Relaxed point defects in HfO2 (Pnma)

Each is one defect in a periodic cell, named by the atoms that it adds and removes. Nearby atoms may have rearranged, and its site needn't be the most stable one. Unless it was free, the lattice is the bulk crystal's, which may come from another functional.

V in place of one Hf atom (Hf83O168V, charge +1), relaxed in r2SCAN:
252
Lattice="-11.082 6.6335 6.4679 5.541 3.3168 12.9358 11.082 9.9503 0" pbc="T T T"
O -0.578 0.826 0.544
Hf 6.941 7.462 0.679
O 8.497 9.153 1.027
O 0.082 2.609 2.247
O 5.676 5.793 2.205
O 5.687 9.139 2.198
Hf -1.373 4.146 2.527
Hf 4.165 7.482 2.529
Hf 9.74 10.784 2.524
Hf 4.199 4.176 2.573
O 2.058 4.138 2.68
O 2.018 7.47 2.734
O 7.553 7.472 2.724
O 7.574 10.785 2.749
O -1.977 2.49 3.749
O -1.981 5.807 3.724
O 3.564 5.821 3.727
O 3.564 9.13 3.719
O 3.557 12.45 3.732
O 9.102 9.124 3.75
Hf 1.379 2.505 3.895
Hf -4.12 5.801 3.914
Hf 1.41 5.806 3.917
Hf 6.967 5.815 3.925
Hf 1.415 9.129 3.921
Hf 6.955 9.128 3.927
Hf 6.956 12.438 3.939
O -0.092 7.458 4.246
O 5.445 7.469 4.248
O -0.101 10.793 4.248
O 11.015 10.78 4.214
O -5.662 4.177 4.261
O -0.081 4.194 4.261
O 5.445 10.786 4.262
O -2.876 4.146 5.443
O 2.66 4.136 5.403
O 8.206 7.45 5.436
O -2.871 7.473 5.433
O 2.674 7.469 5.439
O -2.875 10.797 5.43
O 2.674 10.778 5.432
O 2.656 14.13 5.442
O 8.193 10.796 5.451
Hf -6.873 5.805 5.711
Hf -1.352 5.809 5.761
Hf 4.178 5.806 5.771
Hf -1.359 9.13 5.765
Hf 4.183 9.123 5.766
Hf 9.705 9.114 5.783
Hf -1.361 12.44 5.76
Hf 4.164 12.441 5.779
Hf 9.701 12.449 5.785
O 0.769 2.49 5.949
O -4.74 5.798 5.96
O 0.8 5.815 5.973
O 6.325 5.8 5.96
O -4.741 9.135 5.959
O 0.789 9.127 5.961
O 6.333 9.119 5.977
O 0.791 12.447 5.959
O 6.305 12.465 5.987
O 0.83 15.844 5.997
O 4.776 4.133 6.938
O -6.276 7.463 6.903
O -0.744 14.109 6.922
O -0.756 4.155 6.958
O -0.758 7.469 6.95
O 4.783 7.46 6.957
O -6.355 10.744 6.975
O -0.755 10.785 6.951
O 4.792 10.778 6.966
O 10.314 10.778 6.954
O 4.724 14.137 6.98
Hf 1.389 4.143 7.142
V -9.585 7.459 7.053
Hf -4.143 7.468 7.15
Hf 12.469 10.78 7.132
Hf 1.392 7.473 7.155
Hf 6.931 7.453 7.157
Hf -4.155 10.773 7.162
Hf 1.397 10.789 7.157
Hf 6.929 10.789 7.159
Hf 1.374 14.115 7.154
Hf 6.923 14.115 7.171
O -8.248 5.995 7.392
O -8.247 8.93 7.393
O 2.892 2.482 7.464
O -2.637 5.808 7.488
O 2.908 5.791 7.489
O -2.636 9.135 7.485
O 2.909 9.127 7.489
O 8.443 9.108 7.497
O -2.633 12.446 7.486
O 2.892 12.416 7.476
O 8.434 12.455 7.5
O -5.411 5.806 8.66
O 0.131 5.81 8.67
O 5.669 5.794 8.658
O -5.412 9.118 8.657
O 0.137 9.12 8.668
O 5.67 9.095 8.687
O 11.201 9.111 8.68
O 0.145 12.444 8.654
O 5.676 12.45 8.681
O 11.207 12.431 8.664
O 0.08 15.633 8.715
Hf -6.964 7.463 8.919
Hf 4.149 4.141 8.982
Hf 4.165 7.443 9.003
O -9.192 7.463 9.021
Hf -1.372 7.46 8.996
Hf -1.379 10.779 8.993
Hf 4.162 10.759 9.005
Hf 9.708 10.773 9.005
Hf -1.374 14.099 8.992
Hf 4.198 14.067 9.046
Hf 9.7 14.099 9
O 2.001 4.14 9.198
O -3.524 7.466 9.196
O 2.017 7.464 9.196
O 7.553 7.452 9.202
O -3.534 10.779 9.205
O 2.021 10.773 9.206
O 7.555 10.775 9.201
O 13.086 10.769 9.186
O 2.056 14.107 9.151
O 7.547 14.104 9.217
O -7.56 9.086 10.129
O 3.522 15.792 10.131
O -1.98 5.806 10.191
O 3.548 5.791 10.182
O -1.976 9.12 10.184
O 3.571 9.102 10.198
O 9.093 9.112 10.203
O -1.981 12.434 10.185
O 3.563 12.422 10.201
O 9.104 12.438 10.19
O 14.624 12.438 10.179
Hf -4.132 5.823 10.392
Hf 1.407 5.811 10.381
Hf 6.952 5.788 10.376
Hf -4.131 9.111 10.386
Hf 1.415 9.121 10.39
Hf 6.951 9.114 10.392
Hf 1.41 12.44 10.383
Hf 6.968 12.431 10.401
Hf 12.484 12.422 10.375
Hf 1.379 15.743 10.362
O 5.42 4.138 10.715
O -5.667 7.463 10.703
O -0.096 7.46 10.724
O -5.656 10.755 10.737
O -0.094 10.785 10.714
O 5.447 10.772 10.72
O 10.984 10.778 10.725
O -0.085 14.049 10.729
O 5.423 14.123 10.745
O 10.981 14.095 10.723
O 5.451 7.394 10.75
O 2.683 7.444 11.911
O 8.198 7.429 11.912
O -2.874 7.461 11.896
O -2.874 10.775 11.897
O 2.679 10.766 11.91
O 8.211 10.792 11.898
O 2.668 14.109 11.875
O 8.215 14.094 11.908
O 2.646 17.416 11.86
O 2.758 4.143 11.958
Hf -1.35 5.799 12.233
Hf 4.206 5.783 12.222
Hf -6.91 9.11 12.194
Hf -1.357 9.113 12.225
Hf 4.184 9.116 12.239
Hf 9.705 9.124 12.247
Hf -1.346 12.433 12.221
Hf 4.184 12.438 12.246
Hf 9.735 12.446 12.237
Hf 15.289 12.457 12.219
Hf 4.175 15.764 12.198
O 0.816 5.788 12.436
O -4.754 9.109 12.427
O 0.8 9.113 12.433
O 6.334 9.112 12.43
O 11.848 9.104 12.447
O 0.808 12.43 12.437
O 6.329 12.441 12.434
O 11.898 12.451 12.434
O 0.77 15.753 12.417
O 6.332 15.762 12.435
O 6.373 5.709 12.465
O 4.806 7.446 13.394
O -0.743 7.455 13.416
O -0.746 10.774 13.403
O 4.789 10.778 13.426
O 10.34 10.788 13.423
O -0.752 14.089 13.419
O 4.785 14.113 13.422
O 10.335 14.1 13.426
O 4.767 17.414 13.404
Hf 6.918 7.44 13.622
Hf -4.156 7.462 13.623
Hf 1.402 7.455 13.619
Hf -4.156 10.77 13.608
Hf 1.399 10.774 13.622
Hf 6.94 10.775 13.625
Hf 1.398 14.1 13.611
Hf 6.938 14.098 13.621
Hf 12.499 14.093 13.647
O -2.625 9.117 13.949
O 8.438 9.151 13.941
O 2.89 15.761 13.926
O 2.959 5.766 13.967
O 2.921 9.099 13.962
O -2.625 12.425 13.951
O 2.911 12.448 13.954
O 8.454 12.439 13.957
O 8.453 15.762 13.956
O -5.413 9.116 15.123
O 0.138 9.128 15.13
O 5.686 9.116 15.124
O 0.135 12.429 15.134
O 5.678 12.448 15.135
O 5.67 15.788 15.145
O 11.22 15.757 15.148
Hf -1.379 10.78 15.431
Hf -1.377 7.465 15.457
Hf 4.173 10.779 15.469
Hf -1.38 14.091 15.458
Hf 4.166 14.105 15.462
Hf 9.712 14.108 15.469
Hf 4.157 17.424 15.456
O -3.537 10.774 15.648
O 2.009 7.452 15.668
O 2.02 10.78 15.666
O 2.013 14.103 15.666
O 7.555 14.108 15.666
O 7.557 17.419 15.668
O -1.987 9.136 16.637
O -1.99 12.42 16.641
O 3.566 12.443 16.653
O 3.565 15.77 16.651
Hf -4.13 9.127 16.843
Hf 1.421 12.438 16.849
Hf 1.409 15.751 16.864
Hf 6.953 15.762 16.857
O -0.123 10.779 17.194
O -0.119 14.069 17.194
O 5.446 17.475 17.215
O -2.92 10.778 18.32
O 2.664 17.409 18.37
Hf -1.333 12.438 18.649

V in place of one Hf atom (Hf83O168V, charge -1, atomic moments summing to 1.9 μB), loosely relaxed in r2SCAN:
252
Lattice="-11.082 6.6335 6.4679 5.541 3.3168 12.9358 11.082 9.9503 0" pbc="T T T"
Hf 6.923 7.466 0.689
O 8.428 9.119 1.021
O 5.653 5.8 2.207
O 5.66 9.125 2.205
O 0.03 2.606 2.275
Hf 4.135 4.136 2.518
Hf -1.397 4.152 2.545
Hf 4.145 7.456 2.535
Hf 9.729 10.779 2.518
O 1.987 4.149 2.734
O 1.997 7.463 2.739
O 7.526 7.46 2.739
O 7.553 10.778 2.737
O -2.017 2.491 3.749
O -2.011 5.822 3.733
O 3.539 5.8 3.724
O 3.543 9.12 3.725
O 9.064 9.116 3.748
O 3.547 12.437 3.721
Hf 1.363 2.48 3.891
Hf -4.144 5.808 3.924
Hf 1.389 5.805 3.934
Hf 6.929 5.799 3.926
Hf 1.397 9.123 3.931
Hf 6.938 9.122 3.929
Hf 6.941 12.433 3.929
O -5.663 4.153 4.26
O -0.143 4.204 4.301
O -0.118 7.472 4.264
O 5.415 7.459 4.261
O -0.114 10.786 4.256
O 5.423 10.778 4.258
O 10.954 10.779 4.255
O 2.658 4.157 5.442
O -2.886 7.476 5.447
O 2.653 7.469 5.443
O 8.188 7.451 5.446
O -2.886 10.787 5.436
O 2.652 10.785 5.438
O 2.66 14.1 5.434
O -2.885 4.155 5.451
O 8.191 10.778 5.454
Hf -6.898 5.793 5.755
Hf -1.366 5.804 5.765
Hf 4.161 5.801 5.769
Hf -1.374 9.124 5.77
Hf 4.167 9.119 5.768
Hf 9.7 9.119 5.769
Hf -1.371 12.447 5.765
Hf 4.168 12.437 5.767
Hf 9.701 12.444 5.772
O 0.772 2.49 5.957
O -4.758 5.805 5.968
O 0.785 5.817 5.988
O 6.308 5.796 5.967
O -4.759 9.127 5.967
O 0.776 9.13 5.976
O 6.315 9.118 5.974
O 6.32 12.436 5.971
O 0.779 12.454 5.977
O 0.798 15.776 5.963
O -6.304 7.463 6.934
O -6.303 10.789 6.949
O -0.775 14.101 6.942
O 4.782 14.087 6.95
O -0.766 4.149 6.969
O 4.768 4.14 6.957
V -9.539 7.461 6.976
O -0.769 7.468 6.961
O 4.769 7.462 6.961
O -0.772 10.785 6.955
O 4.771 10.779 6.958
O 10.313 10.781 6.958
Hf 12.461 10.78 7.15
Hf 1.38 4.145 7.16
Hf -4.17 7.466 7.165
Hf 1.378 7.473 7.169
Hf 6.918 7.455 7.163
Hf -4.163 10.785 7.161
Hf 1.375 10.8 7.165
Hf 6.918 10.778 7.165
Hf 1.369 14.145 7.16
Hf 6.921 14.098 7.165
O 2.887 2.487 7.486
O -2.645 5.81 7.497
O 2.896 5.807 7.501
O -8.149 9.127 7.49
O -2.647 9.13 7.496
O 2.893 9.128 7.493
O 8.433 9.117 7.495
O -2.651 12.442 7.491
O 2.899 12.444 7.494
O 8.434 12.441 7.499
O 2.934 15.746 7.49
O -5.425 5.798 8.658
O 0.123 5.811 8.683
O 5.666 5.807 8.668
O -5.429 9.122 8.658
O 0.12 9.119 8.677
O 5.665 9.123 8.674
O 11.205 9.126 8.674
O 0.106 12.421 8.681
O 5.664 12.435 8.675
O 11.207 12.439 8.676
O 0.03 15.635 8.743
Hf -7.017 7.462 8.945
Hf 4.15 4.148 9.002
Hf -1.395 7.461 9.002
Hf 4.152 7.46 9.007
Hf -1.399 10.776 9
Hf 4.147 10.782 9.002
Hf 9.695 10.783 9.001
Hf -1.399 14.089 9.011
Hf 4.136 14.103 8.985
Hf 9.692 14.101 9.007
O -9.177 7.461 9.139
O 2.002 4.147 9.21
O -3.548 7.463 9.201
O 2.003 7.466 9.21
O 7.543 7.466 9.204
O -3.553 10.776 9.203
O 1.998 10.78 9.207
O 7.544 10.781 9.209
O 13.085 10.781 9.2
O 1.988 14.091 9.202
O 7.539 14.097 9.209
O -2.003 5.806 10.193
O 3.555 5.804 10.201
O -7.572 9.106 10.17
O -2.006 9.118 10.19
O 3.55 9.122 10.192
O 9.09 9.123 10.193
O -2.017 12.42 10.197
O 3.545 12.439 10.189
O 9.087 12.438 10.194
O 14.637 12.439 10.195
O 3.512 15.767 10.169
Hf -4.164 5.811 10.384
Hf 1.408 5.809 10.404
Hf 6.942 5.806 10.393
Hf -4.166 9.115 10.384
Hf 1.399 9.124 10.403
Hf 6.94 9.121 10.402
Hf 1.39 12.436 10.399
Hf 6.937 12.439 10.396
Hf 12.49 12.435 10.401
Hf 1.363 15.761 10.358
O 5.426 4.145 10.719
O -5.687 7.46 10.706
O -0.12 7.465 10.729
O 5.436 7.463 10.723
O -5.679 10.759 10.721
O -0.124 10.774 10.731
O 5.426 10.778 10.726
O 10.967 10.783 10.724
O 5.408 14.11 10.72
O 10.965 14.099 10.728
O -0.145 14.036 10.767
O 2.671 4.145 11.919
O -2.891 7.46 11.905
O 2.643 7.468 11.899
O 8.201 7.461 11.904
O -2.893 10.773 11.91
O 2.652 10.774 11.906
O 8.192 10.776 11.908
O 2.659 14.084 11.906
O 8.194 14.089 11.908
O 2.657 17.413 11.905
Hf -1.376 5.802 12.231
Hf -6.927 9.115 12.215
Hf -1.38 9.122 12.23
Hf 4.169 9.113 12.235
Hf 9.706 9.123 12.238
Hf -1.368 12.442 12.227
Hf 4.165 12.437 12.233
Hf 9.709 12.44 12.236
Hf 4.156 15.759 12.213
Hf 4.196 5.777 12.259
Hf 15.278 12.464 12.256
O 0.775 5.801 12.439
O 6.339 5.78 12.432
O -4.774 9.113 12.431
O 0.771 9.121 12.442
O 6.32 9.106 12.447
O 11.856 9.125 12.436
O 6.314 12.436 12.438
O 11.858 12.442 12.438
O 0.772 15.753 12.423
O 6.311 15.756 12.431
O 0.784 12.427 12.452
O -0.772 7.46 13.423
O 4.766 7.457 13.412
O -0.774 10.779 13.424
O 4.77 10.777 13.422
O 10.313 10.783 13.426
O -0.768 14.097 13.43
O 4.771 14.1 13.42
O 10.312 14.096 13.426
O 4.765 17.411 13.421
O 4.817 4.145 13.463
Hf 6.91 7.413 13.628
Hf -4.169 7.459 13.626
Hf 1.381 7.46 13.625
Hf -4.165 10.771 13.625
Hf 1.376 10.774 13.632
Hf 6.916 10.764 13.631
Hf 1.38 14.097 13.622
Hf 6.917 14.095 13.627
Hf 12.469 14.097 13.639
O 2.888 15.752 13.949
O 2.887 5.804 13.957
O -2.654 9.115 13.954
O 2.893 9.116 13.96
O 8.439 9.118 13.964
O -2.651 12.435 13.957
O 2.9 12.435 13.963
O 8.432 12.434 13.959
O 8.43 15.75 13.953
O -5.415 9.118 15.134
O 0.124 9.125 15.134
O 5.647 9.138 15.15
O 0.126 12.439 15.138
O 5.661 12.441 15.14
O 11.202 15.75 15.14
O 5.665 15.755 15.136
Hf -1.392 7.461 15.464
Hf -1.392 10.783 15.462
Hf 4.149 10.782 15.468
Hf -1.391 14.1 15.465
Hf 4.15 14.1 15.462
Hf 9.689 14.093 15.468
Hf 4.151 17.418 15.466
O 1.99 7.463 15.675
O -3.54 10.778 15.669
O 2.001 10.784 15.67
O 2.002 14.1 15.669
O 7.54 14.096 15.671
O 7.544 17.408 15.668
O -1.991 9.117 16.644
O -1.991 12.443 16.648
O 3.548 12.443 16.66
O 3.55 15.758 16.654
Hf -4.14 9.117 16.86
Hf 1.402 12.441 16.859
Hf 1.401 15.759 16.865
Hf 6.94 15.756 16.866
O -0.112 10.782 17.186
O -0.114 14.093 17.191
O 5.436 17.411 17.186
O -2.84 10.778 18.331
O 2.646 17.409 18.364
Hf -1.358 12.448 18.693

V in place of one Hf atom (Hf83O168V, atomic moments summing to 1 μB), relaxed in r2SCAN:
252
Lattice="-11.082 6.6335 6.4679 5.541 3.3168 12.9358 11.082 9.9503 0" pbc="T T T"
Hf 6.931 7.465 0.678
O 8.467 9.146 1.021
O 0.066 2.609 2.242
O 5.658 5.789 2.207
O 5.67 9.134 2.198
Hf -1.388 4.148 2.532
Hf 4.152 7.47 2.53
Hf 9.735 10.768 2.512
Hf 4.172 4.151 2.556
O 2.03 4.143 2.7
O 2.005 7.467 2.736
O 7.535 7.465 2.726
O 7.564 10.78 2.739
O -1.991 2.487 3.739
O -1.997 5.814 3.724
O 3.552 5.811 3.725
O 3.551 9.126 3.72
O 3.553 12.442 3.722
O 9.077 9.116 3.75
Hf 1.371 2.484 3.88
Hf -4.136 5.804 3.916
Hf 1.399 5.803 3.923
Hf 6.945 5.806 3.924
Hf 1.403 9.127 3.924
Hf 6.942 9.125 3.923
Hf 6.951 12.432 3.928
O -0.106 7.458 4.25
O 5.429 7.466 4.25
O 10.986 10.781 4.221
O -5.661 4.161 4.256
O -0.108 4.196 4.27
O -0.109 10.792 4.251
O 5.433 10.781 4.255
O -2.878 4.146 5.441
O 2.66 4.148 5.419
O 8.195 7.446 5.441
O -2.883 7.475 5.436
O 2.661 7.469 5.439
O -2.886 10.793 5.43
O 2.66 10.785 5.434
O 2.654 14.109 5.434
O 8.195 10.788 5.451
Hf -6.888 5.787 5.744
Hf -1.36 5.805 5.759
Hf 4.166 5.802 5.771
Hf -1.371 9.128 5.767
Hf 4.173 9.119 5.765
Hf 9.699 9.112 5.776
Hf -1.368 12.443 5.762
Hf 4.168 12.433 5.769
Hf 9.701 12.443 5.773
O 0.77 2.487 5.944
O -4.749 5.799 5.961
O 0.79 5.815 5.977
O 6.313 5.796 5.961
O -4.753 9.133 5.965
O 0.779 9.13 5.966
O 6.324 9.117 5.971
O 6.317 12.444 5.972
O 0.784 12.454 5.971
O 0.82 15.818 5.988
O 4.77 4.134 6.948
O -6.293 7.463 6.908
O -0.767 10.784 6.95
O -0.764 14.104 6.931
O -0.76 4.149 6.958
V -9.582 7.531 6.974
O -0.767 7.468 6.951
O 4.774 7.462 6.955
O -6.342 10.764 6.965
O 4.781 10.776 6.958
O 10.314 10.776 6.952
O 4.766 14.097 6.954
Hf 1.385 4.141 7.145
Hf 12.466 10.778 7.136
Hf -4.16 7.464 7.153
Hf 1.381 7.474 7.158
Hf 6.922 7.452 7.157
Hf -4.165 10.779 7.162
Hf 1.383 10.799 7.159
Hf 6.923 10.781 7.159
Hf 1.373 14.147 7.157
Hf 6.923 14.1 7.163
O -8.211 8.998 7.434
O 2.885 2.485 7.471
O -2.641 5.805 7.488
O 2.9 5.798 7.493
O -2.644 9.134 7.489
O 2.899 9.128 7.488
O 8.436 9.111 7.495
O -2.647 12.442 7.486
O 2.901 12.434 7.488
O 8.435 12.448 7.497
O 2.913 15.809 7.455
O -5.425 5.8 8.651
O 0.12 5.812 8.673
O 5.664 5.803 8.659
O -5.427 9.118 8.654
O 0.121 9.118 8.672
O 5.663 9.109 8.678
O 11.197 9.117 8.68
O 0.113 12.422 8.67
O 5.666 12.442 8.675
O 11.203 12.433 8.667
O 0.037 15.621 8.735
Hf -7.006 7.449 8.92
Hf 4.146 4.145 8.989
Hf -1.389 7.459 8.996
Hf 4.153 7.456 8.999
Hf -1.394 10.773 8.995
Hf 4.15 10.775 8.999
Hf 9.7 10.777 9.001
Hf -1.391 14.084 9.003
Hf 4.153 14.09 9.002
Hf 9.692 14.099 8.999
O -9.19 7.452 9.059
O 1.998 4.142 9.2
O -3.542 7.462 9.193
O 2.005 7.466 9.199
O 7.545 7.459 9.201
O -3.551 10.774 9.204
O 2.004 10.776 9.204
O 7.547 10.778 9.201
O 13.085 10.774 9.191
O 2.007 14.091 9.182
O 7.538 14.099 9.208
O -7.57 9.088 10.147
O -1.998 5.805 10.189
O 3.544 5.8 10.186
O -1.998 9.115 10.185
O 3.556 9.113 10.192
O 9.086 9.118 10.199
O -2.01 12.42 10.191
O 3.55 12.433 10.191
O 9.092 12.438 10.188
O 14.628 12.44 10.187
O 3.506 15.775 10.151
Hf 1.362 15.752 10.347
Hf -4.157 5.814 10.383
Hf 1.398 5.81 10.385
Hf 6.938 5.802 10.375
Hf -4.154 9.107 10.383
Hf 1.401 9.121 10.394
Hf 6.939 9.119 10.392
Hf 1.394 12.434 10.393
Hf 6.948 12.436 10.394
Hf 12.484 12.428 10.383
O 5.421 4.147 10.715
O 5.438 7.427 10.731
O -5.682 7.454 10.7
O -0.112 7.461 10.724
O -5.673 10.749 10.732
O -0.117 10.776 10.725
O 5.433 10.775 10.719
O 10.975 10.782 10.724
O 5.406 14.123 10.724
O 10.97 14.096 10.721
O -0.127 14.027 10.754
O 2.717 4.147 11.938
O 8.189 7.445 11.914
O -2.884 7.461 11.902
O 2.658 7.457 11.901
O -2.886 10.771 11.906
O 2.661 10.771 11.906
O 8.198 10.789 11.9
O 2.665 14.089 11.894
O 8.203 14.089 11.906
O 2.652 17.415 11.88
Hf -1.369 5.801 12.228
Hf 4.182 5.786 12.233
Hf -6.92 9.11 12.202
Hf -1.375 9.118 12.226
Hf 4.169 9.122 12.234
Hf 9.698 9.124 12.242
Hf -1.359 12.437 12.221
Hf 4.169 12.443 12.237
Hf 9.719 12.446 12.233
Hf 15.288 12.461 12.237
Hf 4.162 15.76 12.201
O 0.792 5.794 12.433
O 6.337 5.756 12.447
O -4.766 9.107 12.428
O 0.78 9.116 12.436
O 6.32 9.116 12.432
O 11.844 9.113 12.442
O 0.794 12.426 12.447
O 6.315 12.443 12.43
O 11.878 12.448 12.432
O 0.767 15.753 12.411
O 6.319 15.758 12.43
O -0.761 7.457 13.42
O 4.777 7.459 13.398
O -0.764 10.776 13.415
O 4.776 10.78 13.423
O 10.325 10.786 13.423
O -0.761 14.092 13.426
O 4.777 14.109 13.423
O 10.32 14.099 13.422
O 4.762 17.411 13.412
O 4.904 4.147 13.458
Hf 6.902 7.449 13.629
Hf -4.166 7.458 13.625
Hf 1.386 7.457 13.619
Hf -4.162 10.768 13.615
Hf 1.383 10.773 13.626
Hf 6.926 10.778 13.626
Hf 1.389 14.099 13.613
Hf 6.926 14.099 13.622
Hf 12.481 14.096 13.64
O 8.427 9.144 13.946
O 2.881 15.755 13.932
O 2.921 5.784 13.958
O -2.643 9.115 13.953
O 2.901 9.111 13.958
O -2.641 12.431 13.955
O 2.904 12.441 13.96
O 8.439 12.437 13.956
O 8.437 15.755 13.952
O -5.416 9.117 15.13
O 0.128 9.128 15.132
O 5.672 9.118 15.127
O 0.122 12.434 15.139
O 5.668 12.444 15.137
O 5.666 15.778 15.143
O 11.212 15.751 15.139
Hf -1.388 10.782 15.447
Hf -1.387 7.465 15.461
Hf 4.157 10.782 15.466
Hf -1.388 14.095 15.462
Hf 4.156 14.103 15.462
Hf 9.698 14.101 15.464
Hf 4.155 17.422 15.461
O 1.998 7.457 15.668
O -3.543 10.777 15.658
O 2.007 10.783 15.667
O 2.004 14.102 15.667
O 7.545 14.103 15.668
O 7.55 17.415 15.67
O -1.99 9.13 16.647
O -2.001 12.429 16.65
O 3.556 12.443 16.656
O 3.557 15.765 16.651
Hf -4.135 9.124 16.853
Hf 1.408 12.439 16.854
Hf 1.404 15.755 16.865
Hf 6.948 15.761 16.865
O -0.119 10.787 17.189
O -0.123 14.077 17.195
O 5.439 17.452 17.205
O -2.91 10.767 18.335
O 2.65 17.405 18.364
Hf -1.347 12.445 18.668

Ti in place of one Hf atom (Hf31O64Ti, charge +2), loosely relaxed in r2SCAN:
96
Lattice="5.541 -6.6335 6.4679 -5.541 -6.6335 6.4679 5.541 -6.6335 -6.4679" pbc="T T T"
O 5.713 -7.66 -4.282
Hf 4.244 -5.798 -3.96
Hf 4.135 -9.119 -3.945
O 7.577 -9.199 -3.713
O 3.713 -7.422 -2.656
O 5.434 -9.304 -2.193
O 2.635 -9.109 -0.988
O 2.617 -5.832 -0.981
Hf 4.285 -10.779 -0.806
Hf 4.062 -7.505 -0.557
O 0.722 -0.935 -0.621
O 0.784 -10.77 -0.463
O 6.198 -7.474 -0.524
O 0.745 -4.186 -0.453
O 6.377 -10.808 -0.45
O 0.759 -7.454 -0.422
Ti 1.347 -12.636 0.251
O 4.691 -12.421 0.461
O 4.746 -9.2 0.517
O 4.767 -5.8 0.524
Hf 6.91 -9.118 0.707
Hf 1.329 -2.526 0.741
Hf 6.933 -12.442 0.78
Hf 1.259 -9.091 0.771
Hf 1.309 -5.806 0.779
O 2.702 -14.1 0.88
O 8.467 -14.092 1.086
O 8.497 -10.866 1.053
O 2.978 -10.591 1.122
O 2.872 -7.457 1.112
O 2.859 -4.202 1.097
O 2.319 -11.776 1.782
O 5.687 -14.037 2.226
O 5.741 -10.896 2.214
O 0.09 -10.522 2.234
O 5.654 -7.546 2.174
O 0.107 -7.431 2.233
O 0.14 -4.206 2.191
Hf 4.296 -12.426 2.526
Hf -1.418 -5.812 2.539
Hf 4.137 -15.748 2.606
Hf -1.392 -9.107 2.581
Hf 4.129 -9.13 2.582
Hf 4.135 -5.801 2.563
O 7.565 -9.2 2.745
O 7.543 -15.694 2.806
O 7.623 -12.461 2.818
O 2.004 -9.052 2.789
O 2.008 -5.829 2.812
O 3.369 -13.952 3.602
O 3.479 -10.846 3.72
O -2.024 -4.147 3.689
O 0.365 -12.444 3.841
O -1.86 -10.853 3.809
O 3.602 -7.46 3.758
O -2.063 -7.445 3.751
Hf 1.315 -14.273 3.975
Hf 6.989 -14.068 4.017
Hf 7.001 -10.816 4.008
Hf 1.351 -10.646 3.954
Hf 1.41 -7.444 4.016
Hf 1.436 -4.195 3.954
O 5.411 -9.25 4.229
O 5.335 -15.613 4.315
O 5.421 -12.484 4.319
O -0.136 -8.972 4.328
O -0.173 -5.779 4.313
O 2.598 -15.719 5.404
O -2.924 -9.236 5.436
O 2.586 -9.088 5.43
O -2.945 -5.721 5.376
O 2.65 -12.434 5.474
O 2.663 -5.855 5.477
Hf 4.139 -14.073 5.724
Hf 4.187 -17.422 5.822
Hf 4.152 -10.807 5.763
Hf -1.367 -7.478 5.762
Hf 4.105 -7.497 5.802
O 0.682 -10.769 5.95
Hf -1.462 -10.747 5.893
O 0.762 -7.44 6.06
O 4.688 -15.716 6.948
O 4.729 -9.156 6.942
O 4.887 -19.113 6.956
O 4.702 -12.454 6.979
O -0.842 -9.073 7.024
Hf 1.385 -12.438 7.119
Hf 1.333 -9.122 7.218
O 2.808 -14.115 7.471
O 2.826 -10.728 7.479
O 0.119 -10.669 8.696
O 1.963 -12.429 9.167
Hf 1.356 -14.145 10.291
O -1.954 -10.798 10.252
Hf 1.404 -10.771 10.393
O -0.06 -12.418 10.705

Ti in place of one Hf atom (Hf31O64Ti, charge -2, atomic moments summing to 1.7 μB), loosely relaxed in r2SCAN:
96
Lattice="5.541 -6.6335 6.4679 -5.541 -6.6335 6.4679 5.541 -6.6335 -6.4679" pbc="T T T"
O 5.556 -7.564 -4.16
Hf 4.136 -9.12 -3.926
Hf 4.176 -5.804 -3.947
O 7.511 -9.122 -3.717
O 3.504 -7.467 -2.709
O 5.381 -9.19 -2.16
O 2.671 -9.141 -1.014
O 2.646 -5.803 -0.99
Hf 4.188 -10.778 -0.72
Hf 4.16 -7.466 -0.696
O 0.779 -10.766 -0.54
O 6.339 -10.788 -0.485
O 0.786 -7.474 -0.487
O 0.786 -4.133 -0.486
O 4.79 -12.438 0.475
O 10.315 -12.436 0.525
O 4.809 -9.104 0.484
O 4.773 -5.804 0.498
Ti 1.537 -12.43 0.57
Hf 6.917 -12.437 0.72
Hf 1.385 -9.187 0.684
Hf 6.93 -9.119 0.688
Hf 1.364 -5.803 0.707
Hf 1.384 -2.417 0.684
O 8.435 -14.103 1.038
O 8.436 -10.769 1.038
O 2.91 -7.483 1.043
O 2.91 -4.123 1.042
O 2.992 -14.161 1.069
O 2.992 -10.717 1.067
O 5.665 -14.076 2.193
O 5.665 -10.797 2.195
O 5.657 -7.461 2.214
O 0.119 -7.435 2.214
O 0.117 -4.174 2.216
O 0.014 -10.68 2.307
Hf 4.123 -15.737 2.498
Hf 4.054 -12.436 2.463
Hf -1.406 -9.123 2.54
Hf 4.125 -9.137 2.5
Hf -1.397 -5.803 2.528
Hf 4.149 -5.804 2.54
O 7.522 -15.752 2.736
O 1.92 -12.437 2.736
O 7.55 -12.437 2.745
O 1.972 -9.121 2.75
O 7.522 -9.122 2.737
O 2.009 -5.803 2.744
O 3.519 -14.083 3.711
O 3.519 -10.791 3.713
O -2.011 -7.458 3.703
O 3.547 -7.471 3.731
O -2.013 -4.15 3.706
O -2.036 -10.774 3.76
Hf 1.372 -14.083 3.905
Hf 6.913 -14.089 3.922
Hf 1.372 -10.793 3.905
Hf 6.913 -10.785 3.924
Hf 1.402 -7.464 3.939
Hf 1.403 -4.145 3.941
O 5.401 -15.709 4.242
O 5.402 -9.165 4.244
O -0.157 -12.438 4.278
O 5.398 -12.437 4.254
O -0.159 -9.053 4.306
O -0.118 -5.805 4.266
O 2.658 -15.753 5.443
O 2.664 -12.438 5.45
O 2.659 -9.121 5.444
O -2.79 -5.808 5.392
O 2.66 -5.802 5.449
O -2.874 -9.098 5.451
Hf 4.173 -14.103 5.743
Hf 4.173 -10.771 5.744
Hf -1.354 -7.463 5.747
Hf 4.195 -17.439 5.792
Hf -1.381 -10.777 5.771
Hf 4.195 -7.436 5.793
O -4.763 -7.472 5.931
O 0.778 -14.087 5.957
O 0.779 -10.788 5.956
O 0.799 -7.453 5.982
O 4.771 -12.438 6.946
O -0.732 -9.136 6.949
O 4.771 -15.754 6.957
O 4.77 -9.121 6.958
Hf 1.381 -12.437 7.152
Hf 1.389 -9.122 7.154
O 2.896 -14.095 7.486
O 2.896 -10.781 7.486
O 0.116 -10.78 8.679
O 1.986 -12.438 9.194
O -1.993 -10.769 10.199
Hf 1.395 -14.094 10.401
Hf 1.392 -10.78 10.396
O -0.136 -12.437 10.726
